Relaxed point defects in Fe5CoGe6 (P2/m)

Each is one defect in a periodic cell, named by the atoms that it adds and removes. Nearby atoms may have rearranged, and its site needn't be the most stable one. Unless it was free, the lattice is the bulk crystal's, which may come from another functional.

As in place of one Fe atom (AsCo4Fe19Ge24, net moment 3 μB), relaxed in r2SCAN:
48
Lattice="-5.0253 8.087 0.0001 5.0253 8.087 -0.0001 -4.9049 0 -8.5422" pbc="T T T"
Fe -4.897 3.977 -8.45
Fe -7.41 8.029 -8.478
Fe -4.908 7.983 -8.493
Fe -2.388 7.982 -8.5
Fe 0.118 8.032 -8.466
Fe -2.393 12.044 -8.464
Fe -2.403 3.975 -8.439
Fe -4.905 12.049 -8.449
Ge -6.239 5.999 -7.771
Ge -1.077 6.015 -7.758
Ge -6.095 10.014 -7.79
Ge -1.221 10.001 -7.75
Ge -3.638 5.186 -6.356
Ge -3.622 0.2 -6.261
Fe -6.077 3.96 -6.337
Ge -3.606 7.732 -6.286
Fe -6.114 8.003 -6.343
Fe -1.069 8.009 -6.286
Fe -6.152 12.056 -6.333
Ge -3.628 12.057 -6.274
Ge -3.635 2.745 -6.242
Ge -1.303 10.009 -4.852
Ge -6.301 5.996 -4.829
Ge -1.149 6.003 -4.807
Ge -6.133 10.005 -4.845
Co -2.477 3.869 -4.207
Fe 0.06 3.978 -4.184
Fe -4.966 7.974 -4.161
Co -2.45 12.033 -4.206
Fe 0.083 12.038 -4.219
Co -2.445 7.967 -4.121
Co 2.586 8.042 -4.101
Fe 0.057 8.067 -4.121
Ge 1.327 6.042 -3.487
Ge -3.706 10.025 -3.484
Ge -3.696 5.97 -3.429
As 1.326 9.948 -3.326
Ge -1.269 3.968 -2.111
Ge -1.229 7.999 -2.082
Ge 3.699 7.989 -2.066
Ge -1.284 12.064 -2.108
Fe 1.222 4.007 -2.046
Fe -3.819 8.005 -2.022
Fe 1.217 12.03 -2.028
Ge 1.285 6.079 -0.789
Ge -3.766 10.042 -0.689
Ge -3.773 5.992 -0.611
Ge 1.278 9.957 -0.633

As in place of one Co atom (AsCo3Fe20Ge24, net moment 3.3 μB), relaxed in r2SCAN:
48
Lattice="-5.0253 8.087 0.0001 5.0253 8.087 -0.0001 -4.9049 0 -8.5422" pbc="T T T"
Fe -4.9 3.995 -8.54
Fe -7.407 4.056 -8.537
Fe -4.9 8.079 -8.54
Fe -2.42 8.085 -8.526
Fe -4.9 12.19 -8.54
Fe -4.9 16.161 -8.54
Ge -6.108 6.043 -7.851
Ge -6.183 10.131 -7.917
Ge -1.21 6.095 -7.785
Ge -1.14 10.089 -7.828
Fe -6.104 4.01 -6.431
Fe -1.13 4.145 -6.428
Fe -6.157 8.045 -6.411
Fe -1.084 8.11 -6.389
Ge -3.656 15.446 -6.43
Ge -3.605 3.949 -6.331
Ge -3.635 8.04 -6.329
Ge -3.626 12.781 -6.337
Ge -5.647 10.224 -5.322
Ge -6.149 6.008 -5.02
Ge -1.273 10.138 -4.96
Ge -1.237 6.072 -4.897
As -2.447 0.776 -4.269
Co -2.447 3.376 -4.269
Fe -4.918 4.108 -4.31
Co -2.447 8.048 -4.269
Fe 0.162 8.058 -4.298
Co -2.447 12.248 -4.269
Fe 0.024 4.108 -4.228
Fe -5.056 8.058 -4.24
Ge -3.658 6.072 -3.641
Ge -3.622 10.138 -3.578
Ge 1.254 6.008 -3.519
Ge 0.753 10.224 -3.217
Ge -1.289 3.95 -2.208
Ge -1.259 8.04 -2.209
Ge -1.269 12.782 -2.201
Fe 1.209 4.01 -2.107
Fe -3.765 4.145 -2.11
Fe 1.262 8.045 -2.127
Fe -3.81 8.11 -2.149
Ge -1.239 15.446 -2.108
Ge -3.684 6.095 -0.753
Ge 1.214 6.043 -0.687
Ge -3.755 10.089 -0.711
Ge 1.288 10.131 -0.622
Fe 2.513 4.056 -0.002
Fe -2.475 8.085 -0.012

As in place of one Ge atom (AsCo4Fe20Ge23, net moment 0.2 μB), relaxed in r2SCAN:
48
Lattice="-5.0253 8.087 0.0001 5.0253 8.087 -0.0001 -4.9049 0 -8.5422" pbc="T T T"
Fe -7.405 8.105 -8.54
Ge -6.093 10.114 -7.861
Ge -1.204 10.113 -7.858
Ge -6.164 6.063 -7.766
Ge -1.153 6.06 -7.767
Fe -6.124 4.003 -6.418
Fe -6.111 8.121 -6.419
Ge -3.626 8.085 -6.354
Fe -1.095 8.122 -6.416
Fe -6.113 12.096 -6.418
Ge -3.628 12.142 -6.355
As -3.627 0.672 -6.349
Ge -3.623 3.436 -6.348
Ge -6.211 6.059 -4.989
Ge -1.198 6.064 -4.986
Ge -6.167 10.118 -4.901
Ge -1.257 10.116 -4.904
Co -2.441 0.036 -4.266
Fe 0.074 4.063 -4.269
Fe -4.959 8.072 -4.268
Co -2.452 8.066 -4.272
Fe 0.063 8.117 -4.266
Fe 0.064 12.098 -4.264
Co -2.452 12.167 -4.273
Co -2.431 4.015 -4.249
Ge -3.695 6.042 -3.641
Ge 1.33 6.087 -3.633
Ge -3.703 10.112 -3.583
Ge 1.34 10.119 -3.506
Ge -1.268 4.089 -2.186
Ge -1.273 8.051 -2.192
Ge -1.27 12.171 -2.194
Ge -1.273 16.129 -2.189
Fe 1.22 4.073 -2.131
Fe -3.809 8.062 -2.131
Fe 1.215 8.06 -2.118
Fe 1.217 12.165 -2.112
Ge -3.752 10.114 -0.8
Ge 1.269 6.049 -0.676
Ge -3.756 6.081 -0.68
Ge 1.271 10.112 -0.734
Fe -0.002 0.015 -0.003
Fe -0.001 4.026 -0.002
Fe -2.512 4.062 0
Fe 0.008 8.074 -0.001
Fe 2.514 8.074 0
Fe -2.5 12.109 -0.004
Fe 0.009 12.148 -0.003
